Relaxed structures: Pnma SrNbO3(010) on P6/mmm ZrB2(11-20)

3 cells of SrNbO3(010) on 5 of ZrB2(11-20), with [100] along [1-100]; the film is strained by +4.0% and −3.4% in the plane and −0.3% along its normal. The learned potential PET-MAD placed the film on the substrate, for up to three pairs of terminations. DFT then relaxed up to 6 Å on each side of the interface, with the rest of the substrate held and the rest of the film rigid, and the same atoms of each slab alone.

The interface (80 B, 18 Nb, 54 O, 18 Sr and 40 Zr atoms), relaxed in r2SCAN+rVV10:
210
Lattice="0 5.4812 0 -17.7356 0 0 0 0 38.4" pbc="T T F"
Zr -14.189 2.74 7.498
Zr -10.642 2.74 7.498
Zr -7.094 2.74 7.498
Zr -3.547 2.74 7.498
Zr 0 2.74 7.498
B -15.963 0.854 7.632
B -12.416 0.854 7.632
B -8.869 0.854 7.632
B -5.322 0.854 7.632
B -1.774 0.854 7.632
B -15.961 4.626 7.631
B -12.414 4.626 7.631
B -8.867 4.626 7.631
B -5.32 4.626 7.631
B -1.773 4.626 7.631
Zr -14.187 0 9.11
Zr -10.64 0 9.11
Zr -7.093 0 9.11
Zr -3.546 0 9.11
Zr 0.001 0 9.11
B -15.962 1.834 9.095
B -12.415 1.834 9.095
B -8.868 1.834 9.095
B -5.32 1.834 9.095
B -1.773 1.834 9.095
B -15.96 3.645 9.096
B -12.413 3.645 9.096
B -8.866 3.645 9.096
B -5.319 3.645 9.096
B -1.772 3.645 9.096
B -15.962 0.915 10.704
B -12.415 0.915 10.704
B -8.868 0.915 10.704
B -5.321 0.915 10.704
B -1.774 0.915 10.704
Zr -14.188 2.741 10.685
Zr -10.641 2.741 10.685
Zr -7.094 2.741 10.685
Zr -3.547 2.741 10.685
Zr 0 2.741 10.685
B -15.961 4.567 10.704
B -12.414 4.567 10.704
B -8.867 4.567 10.704
B -5.32 4.567 10.704
B -1.773 4.567 10.704
Zr -14.188 0 12.276
Zr -10.641 0 12.276
Zr -7.094 0 12.276
Zr -3.547 0 12.276
Zr 0 0 12.276
B -15.962 1.827 12.276
B -12.415 1.827 12.276
B -8.868 1.827 12.276
B -5.321 1.827 12.276
B -1.774 1.827 12.276
B -15.962 3.654 12.276
B -12.415 3.654 12.276
B -8.868 3.654 12.276
B -5.321 3.654 12.276
B -1.774 3.654 12.276
B -15.961 0.916 13.848
B -1.774 0.911 13.845
Zr -14.184 2.74 13.845
Zr -3.551 2.741 13.845
Zr 0 2.74 13.833
B -15.962 4.569 13.845
B -1.775 4.565 13.848
B -12.406 0.91 13.865
B -8.869 0.911 13.891
B -5.326 0.916 13.863
Zr -10.635 2.739 13.872
Zr -7.101 2.742 13.872
B -12.41 4.565 13.863
B -8.867 4.57 13.891
B -5.33 4.571 13.865
Zr -14.197 0 15.42
Zr 0 0 15.404
B -15.966 1.834 15.42
B -12.417 1.82 15.446
B -5.319 1.835 15.444
B -1.769 1.816 15.411
B -12.417 3.645 15.444
B -1.77 3.646 15.42
B -15.967 3.665 15.411
B -5.319 3.661 15.446
Zr -3.539 5.48 15.42
Zr -7.094 0.004 15.474
B -8.869 1.83 15.502
B -8.867 3.65 15.502
Zr -10.642 5.476 15.474
B -15.981 0.925 17.025
B -12.469 0.887 17.027
B -5.281 0.916 17.039
B -1.746 0.879 16.99
Zr -14.228 2.738 17.029
Zr -3.508 2.742 17.029
Zr 0 2.74 17.002
B -15.991 4.601 16.99
B -12.455 4.565 17.039
B -5.268 4.594 17.026
B -1.755 4.556 17.024
B -8.853 0.896 17.137
Zr -10.65 2.739 17.123
Zr -7.086 2.742 17.123
B -8.883 4.584 17.137
B -12.534 1.833 18.515
B -1.719 1.821 18.463
B -16.003 1.926 18.523
B -5.256 1.905 18.518
B -12.479 3.576 18.517
B -5.202 3.647 18.513
B -1.733 3.554 18.523
B -16.018 3.658 18.463
Zr -3.443 0.054 18.647
Zr -14.294 5.425 18.647
Zr -10.787 0.066 18.707
B -8.797 1.847 18.7
B -8.94 3.634 18.699
Zr -6.949 5.414 18.706
Zr 0 5.48 18.657
Nb -13.008 1.514 20.741
Nb -1.609 1.649 20.705
Nb -16.127 3.827 20.706
Nb -4.73 3.959 20.738
O -0.004 5.479 20.749
O -11.437 0.076 20.791
O -3.262 0.081 20.779
O -14.476 5.394 20.78
O -6.301 5.398 20.79
Nb -7.674 1.514 20.915
Nb -10.065 3.961 20.915
O -0.001 2.739 21.119
O -14.595 2.656 21.249
O -3.143 2.818 21.248
O -6.129 2.677 21.274
O -11.608 2.798 21.274
O -8.869 5.479 21.536
O -8.869 2.738 21.875
Sr -16.264 1.224 22.589
Sr -1.478 4.253 22.584
Sr -4.495 1.319 22.73
Sr -13.246 4.153 22.734
O -1.437 1.272 22.88
O -16.302 4.207 22.879
O -13.028 1.186 22.97
Sr -10.453 1.287 22.994
Sr -7.284 4.187 22.993
O -4.708 4.29 22.971
O -7.082 1.209 23.087
O -10.655 4.267 23.085
O -14.816 2.667 24.759
O -8.9 2.706 24.84
O -3.033 2.685 24.766
O -14.725 5.412 24.849
O -2.906 5.42 24.845
Nb -13.326 1.347 24.895
Nb -7.383 1.373 24.929
Nb -1.49 1.368 24.85
Nb -16.249 4.102 24.851
Nb -10.357 4.105 24.929
Nb -4.413 4.118 24.896
O -8.842 5.447 24.89
O -0.055 2.79 25.019
O -17.686 0.05 25.053
O -11.86 2.751 25.127
O -5.954 2.792 25.133
O -11.796 0.032 25.255
O -5.875 0.029 25.251
Sr -16.236 1.388 26.877
O -13.568 1.357 26.934
Sr -10.324 1.388 26.877
O -7.656 1.357 26.934
Sr -4.412 1.388 26.877
O -1.744 1.357 26.934
O -15.999 4.087 26.934
Sr -13.317 4.131 26.878
O -10.087 4.087 26.934
Sr -7.405 4.131 26.878
O -4.175 4.087 26.934
Sr -1.493 4.131 26.878
O -17.708 0.028 28.733
O -11.796 0.028 28.733
O -5.884 0.028 28.733
O -11.856 2.768 28.746
O -5.944 2.768 28.746
O -0.032 2.768 28.746
Nb -13.32 1.366 28.948
Nb -7.409 1.366 28.948
Nb -1.497 1.366 28.948
Nb -16.244 4.107 28.949
Nb -10.332 4.107 28.949
Nb -4.42 4.107 28.949
O -14.808 2.708 29.12
O -8.896 2.708 29.12
O -2.984 2.708 29.12
O -14.756 5.449 29.11
O -8.844 5.449 29.11
O -2.933 5.449 29.11
Sr -16.429 1.351 30.724
Sr -10.517 1.351 30.724
Sr -4.605 1.351 30.724
Sr -13.142 4.094 30.725
Sr -7.23 4.094 30.725
Sr -1.318 4.094 30.725
O -12.972 1.359 30.923
O -7.06 1.359 30.923
O -1.148 1.359 30.923
O -16.6 4.116 30.922
O -10.688 4.116 30.922
O -4.776 4.116 30.922

The strained slab of Pnma SrNbO3(010) alone (18 Nb, 54 O and 18 Sr atoms), relaxed in r2SCAN+rVV10:
90
Lattice="0 5.4812 0 -17.7356 0 0 0 0 23.04" pbc="T T F"
O -11.832 2.72 6.49
O -5.92 2.72 6.49
O -0.008 2.72 6.489
O -11.832 5.462 6.486
O -5.92 5.461 6.486
O -0.008 5.462 6.486
Nb -13.289 1.349 6.608
Nb -7.377 1.349 6.608
Nb -1.465 1.349 6.608
Nb -16.288 4.09 6.608
Nb -10.376 4.091 6.608
Nb -4.465 4.091 6.608
O -14.789 2.72 6.652
O -8.876 2.72 6.652
O -2.965 2.72 6.652
O -14.787 5.46 6.651
O -8.876 5.46 6.65
O -2.964 5.46 6.651
Sr -16.268 1.346 8.406
Sr -10.357 1.346 8.406
Sr -4.444 1.346 8.407
Sr -13.311 4.086 8.407
Sr -7.4 4.085 8.408
Sr -1.488 4.085 8.408
O -13.134 1.352 8.528
O -7.222 1.351 8.528
O -1.31 1.352 8.528
O -16.44 4.098 8.528
O -10.527 4.098 8.528
O -4.616 4.098 8.528
O -14.866 2.639 10.382
O -8.954 2.64 10.382
O -3.043 2.639 10.382
O -14.706 5.38 10.389
O -8.794 5.38 10.389
O -2.881 5.379 10.389
Nb -13.313 1.355 10.528
Nb -7.401 1.355 10.528
Nb -1.489 1.355 10.528
Nb -16.259 4.095 10.528
Nb -10.347 4.095 10.528
Nb -4.435 4.095 10.528
O -17.667 0.064 10.687
O -11.756 0.063 10.687
O -5.843 0.063 10.687
O -11.904 2.803 10.682
O -5.992 2.803 10.682
O -0.081 2.804 10.682
Sr -16.24 1.382 12.486
O -13.572 1.351 12.543
Sr -10.328 1.382 12.486
O -7.66 1.351 12.543
Sr -4.417 1.382 12.486
O -1.748 1.351 12.543
O -16.003 4.082 12.543
Sr -13.321 4.126 12.487
O -10.091 4.082 12.543
Sr -7.409 4.126 12.487
O -4.179 4.082 12.543
Sr -1.497 4.126 12.487
O -17.712 0.022 14.343
O -11.801 0.022 14.343
O -5.889 0.022 14.343
O -11.86 2.762 14.355
O -5.948 2.762 14.355
O -0.036 2.762 14.355
Nb -13.325 1.361 14.557
Nb -7.413 1.361 14.557
Nb -1.501 1.361 14.557
Nb -16.248 4.102 14.558
Nb -10.336 4.102 14.558
Nb -4.425 4.102 14.558
O -14.812 2.703 14.73
O -8.9 2.703 14.73
O -2.988 2.703 14.73
O -14.76 5.444 14.72
O -8.849 5.444 14.72
O -2.937 5.444 14.72
Sr -16.433 1.346 16.334
Sr -10.521 1.346 16.334
Sr -4.609 1.346 16.334
Sr -13.146 4.089 16.334
Sr -7.234 4.089 16.334
Sr -1.322 4.089 16.334
O -12.976 1.354 16.532
O -7.064 1.354 16.532
O -1.152 1.354 16.532
O -16.604 4.111 16.531
O -10.692 4.111 16.531
O -4.78 4.111 16.531

The interface (80 B, 18 Nb, 54 O, 18 Sr and 40 Zr atoms), relaxed in r2SCAN+rVV10:
210
Lattice="0 5.4812 0 -17.7356 0 0 0 0 38.4" pbc="T T F"
Zr -14.189 2.74 7.335
Zr -10.642 2.74 7.335
Zr -7.094 2.74 7.335
Zr -3.547 2.74 7.335
Zr 0 2.74 7.335
B -15.963 0.854 7.469
B -12.416 0.854 7.469
B -8.869 0.854 7.469
B -5.322 0.854 7.469
B -1.774 0.854 7.469
B -15.961 4.626 7.468
B -12.414 4.626 7.468
B -8.867 4.626 7.468
B -5.32 4.626 7.468
B -1.773 4.626 7.468
Zr -14.187 0 8.947
Zr -10.64 0 8.947
Zr -7.093 0 8.947
Zr -3.546 0 8.947
Zr 0.001 0 8.947
B -15.962 1.834 8.932
B -12.415 1.834 8.932
B -8.868 1.834 8.932
B -5.32 1.834 8.932
B -1.773 1.834 8.932
B -15.96 3.645 8.933
B -12.413 3.645 8.933
B -8.866 3.645 8.933
B -5.319 3.645 8.933
B -1.772 3.645 8.933
B -15.962 0.915 10.542
B -12.415 0.915 10.542
B -8.868 0.915 10.542
B -5.321 0.915 10.542
B -1.774 0.915 10.542
Zr -14.188 2.741 10.523
Zr -10.641 2.741 10.523
Zr -7.094 2.741 10.523
Zr -3.547 2.741 10.523
Zr 0 2.741 10.523
B -15.961 4.567 10.541
B -12.414 4.567 10.541
B -8.867 4.567 10.541
B -5.32 4.567 10.541
B -1.773 4.567 10.541
Zr -14.188 0 12.114
Zr -10.641 0 12.114
Zr -7.094 0 12.114
Zr -3.547 0 12.114
Zr 0 0 12.114
B -15.962 1.827 12.114
B -12.415 1.827 12.114
B -8.868 1.827 12.114
B -5.321 1.827 12.114
B -1.774 1.827 12.114
B -15.962 3.654 12.114
B -12.415 3.654 12.114
B -8.868 3.654 12.114
B -5.321 3.654 12.114
B -1.774 3.654 12.114
B -15.969 0.914 13.696
B -12.41 0.914 13.695
B -8.874 0.914 13.694
B -5.313 0.914 13.692
B -1.774 0.914 13.711
Zr -14.19 2.74 13.69
Zr -10.642 2.74 13.688
Zr -7.094 2.74 13.687
Zr -3.545 2.74 13.695
Zr -0.003 2.74 13.699
B -15.969 4.566 13.696
B -12.41 4.566 13.695
B -8.874 4.566 13.694
B -5.313 4.567 13.693
B -1.774 4.566 13.71
Zr -7.099 -0.001 15.264
Zr -3.539 0 15.284
B -15.971 1.825 15.276
B -12.402 1.824 15.28
B -8.882 1.824 15.278
B -5.312 1.825 15.268
B -1.776 1.825 15.312
B -15.971 3.654 15.276
B -12.402 3.655 15.281
B -8.882 3.655 15.28
B -5.312 3.655 15.269
B -1.776 3.655 15.313
Zr -14.183 5.48 15.27
Zr -10.642 5.48 15.268
Zr -0.011 5.48 15.291
B -5.318 0.912 16.845
B -5.32 4.569 16.849
B -15.963 0.911 16.856
B -12.393 0.906 16.882
B -8.887 0.908 16.878
B -1.78 0.898 16.946
Zr -14.162 2.739 16.894
Zr -10.64 2.74 16.913
Zr -7.115 2.74 16.882
Zr -3.54 2.74 16.933
Zr -0.022 2.739 16.946
B -15.963 4.566 16.856
B -12.394 4.572 16.883
B -8.885 4.572 16.881
B -1.78 4.58 16.947
Zr -7.084 0.005 18.334
B -5.353 1.852 18.333
B -5.359 3.627 18.342
Zr -14.197 0 18.361
B -15.93 1.849 18.35
B -12.399 1.845 18.405
B -8.873 1.847 18.408
B -15.93 3.626 18.351
B -12.401 3.631 18.411
B -8.868 3.63 18.416
B -1.792 1.849 18.472
B -1.791 3.629 18.477
Zr -17.634 5.478 18.524
Zr -3.657 5.481 18.549
Zr -10.63 5.478 18.564
Sr -10.595 2.723 20.689
Sr -16.462 2.717 20.94
Sr -4.673 2.719 20.873
O -4.318 0.008 21.236
O -10.625 5.472 21.232
O -7.228 2.567 21.34
Sr -7.786 5.449 21.292
O -16.934 5.456 21.33
O -13.043 2.684 21.389
Sr -1.684 5.436 21.378
Sr -13.181 5.452 21.368
O -1.186 2.682 21.468
O -14.917 1.312 23.027
O -14.942 4.064 23.007
O -9.003 4.035 23.077
Nb -4.519 5.452 23.137
O -8.939 1.28 23.171
Nb -13.443 2.703 23.176
Nb -7.482 2.697 23.155
O -3.051 4.036 23.193
Nb -16.419 5.446 23.159
Nb -10.473 5.438 23.199
O -2.99 1.303 23.253
Nb -1.554 2.698 23.259
O -6.041 4.135 23.31
O -5.953 1.347 23.436
O -11.943 1.31 23.492
O -11.979 4.121 23.47
O -0.091 1.333 23.643
O -0.126 4.101 23.62
Sr -16.331 2.716 25.231
O -13.671 2.699 25.235
Sr -10.409 2.706 25.177
O -7.684 2.718 25.23
Sr -4.491 2.713 25.177
O -16.042 5.421 25.229
O -10.191 5.407 25.216
O -4.331 5.398 25.217
Sr -7.477 5.46 25.229
O -1.849 2.709 25.303
Sr -1.638 5.449 25.264
Sr -13.443 5.454 25.263
O -17.726 1.423 27.091
O -11.814 1.423 27.091
O -5.902 1.423 27.091
O -12.008 4.164 27.101
O -6.096 4.164 27.101
O -0.184 4.164 27.101
Nb -13.393 2.692 27.24
Nb -7.481 2.692 27.24
Nb -1.569 2.692 27.24
Nb -16.34 5.431 27.239
Nb -10.428 5.431 27.239
Nb -4.517 5.431 27.239
O -14.764 1.211 27.369
O -8.852 1.211 27.369
O -2.941 1.211 27.369
O -14.97 3.952 27.378
O -9.058 3.952 27.378
O -3.147 3.952 27.378
O -13.233 2.684 29.244
O -7.322 2.684 29.244
O -1.41 2.684 29.244
O -16.503 5.433 29.244
O -10.591 5.433 29.244
O -4.679 5.433 29.244
Sr -16.348 2.678 29.355
Sr -10.436 2.678 29.355
Sr -4.524 2.678 29.355
Sr -13.39 5.416 29.352
Sr -7.478 5.416 29.352
Sr -1.567 5.416 29.352
O -14.871 1.318 31.132
O -8.959 1.318 31.132
O -3.047 1.318 31.132
O -14.867 4.059 31.125
O -8.956 4.059 31.125
O -3.044 4.059 31.125
Nb -13.372 2.686 31.176
Nb -7.461 2.686 31.176
Nb -1.549 2.686 31.176
Nb -16.369 5.428 31.175
Nb -10.457 5.428 31.175
Nb -4.545 5.428 31.175
O -11.915 1.314 31.266
O -6.003 1.314 31.266
O -0.091 1.314 31.266
O -11.909 4.053 31.265
O -5.997 4.053 31.265
O -0.085 4.053 31.265

The strained slab of Pnma SrNbO3(010) alone (18 Nb, 54 O and 18 Sr atoms), relaxed in r2SCAN+rVV10:
90
Lattice="0 5.4812 0 -17.7356 0 0 0 0 23.04" pbc="T T F"
O -13.048 2.654 6.533
O -7.138 2.66 6.533
O -1.225 2.655 6.533
O -16.665 5.418 6.532
O -10.752 5.412 6.533
O -4.84 5.412 6.533
Sr -16.474 2.707 6.665
Sr -10.561 2.71 6.666
Sr -4.651 2.709 6.666
Sr -13.238 5.456 6.665
Sr -7.327 5.453 6.666
Sr -1.415 5.455 6.666
O -14.919 1.381 8.306
O -9.006 1.38 8.304
O -3.095 1.38 8.305
O -14.794 4.121 8.292
O -8.883 4.121 8.296
O -2.971 4.12 8.295
Nb -13.386 2.69 8.469
Nb -7.474 2.689 8.47
Nb -1.562 2.689 8.469
Nb -16.327 5.429 8.469
Nb -10.415 5.43 8.469
Nb -4.503 5.429 8.469
O -0.137 1.25 8.7
O -11.961 1.25 8.699
O -6.049 1.251 8.697
O -11.841 3.991 8.688
O -5.929 3.991 8.69
O -0.016 3.99 8.687
O -13.63 2.681 10.48
O -7.718 2.68 10.48
O -1.806 2.681 10.48
O -16.084 5.407 10.48
O -10.172 5.409 10.48
O -4.261 5.409 10.48
Sr -16.319 2.682 10.562
Sr -10.407 2.683 10.562
Sr -4.494 2.683 10.562
Sr -13.395 5.426 10.563
Sr -7.482 5.426 10.563
Sr -1.57 5.426 10.563
O -17.717 1.397 12.356
O -11.805 1.397 12.356
O -5.893 1.397 12.356
O -11.999 4.138 12.366
O -6.087 4.138 12.366
O -0.175 4.138 12.366
Nb -13.384 2.665 12.505
Nb -7.472 2.665 12.505
Nb -1.56 2.665 12.505
Nb -16.331 5.405 12.504
Nb -10.42 5.405 12.504
Nb -4.508 5.405 12.504
O -14.755 1.185 12.633
O -8.844 1.185 12.633
O -2.932 1.185 12.633
O -14.961 3.925 12.642
O -9.05 3.925 12.642
O -3.138 3.925 12.642
O -13.225 2.657 14.509
O -7.313 2.657 14.509
O -1.401 2.657 14.509
O -16.494 5.407 14.508
O -10.582 5.407 14.508
O -4.67 5.407 14.508
Sr -16.339 2.651 14.619
Sr -10.427 2.651 14.619
Sr -4.515 2.651 14.619
Sr -13.381 5.39 14.617
Sr -7.47 5.39 14.617
Sr -1.558 5.39 14.617
O -14.862 1.291 16.397
O -8.95 1.291 16.397
O -3.038 1.291 16.397
Nb -13.363 2.66 16.441
Nb -7.452 2.66 16.441
Nb -1.54 2.66 16.441
O -14.858 4.033 16.39
O -8.947 4.033 16.39
O -3.035 4.033 16.39
Nb -16.36 5.401 16.44
Nb -10.448 5.401 16.44
Nb -4.536 5.401 16.44
O -11.906 1.288 16.531
O -5.994 1.288 16.531
O -0.083 1.288 16.531
O -11.9 4.026 16.529
O -5.989 4.026 16.529
O -0.077 4.026 16.529
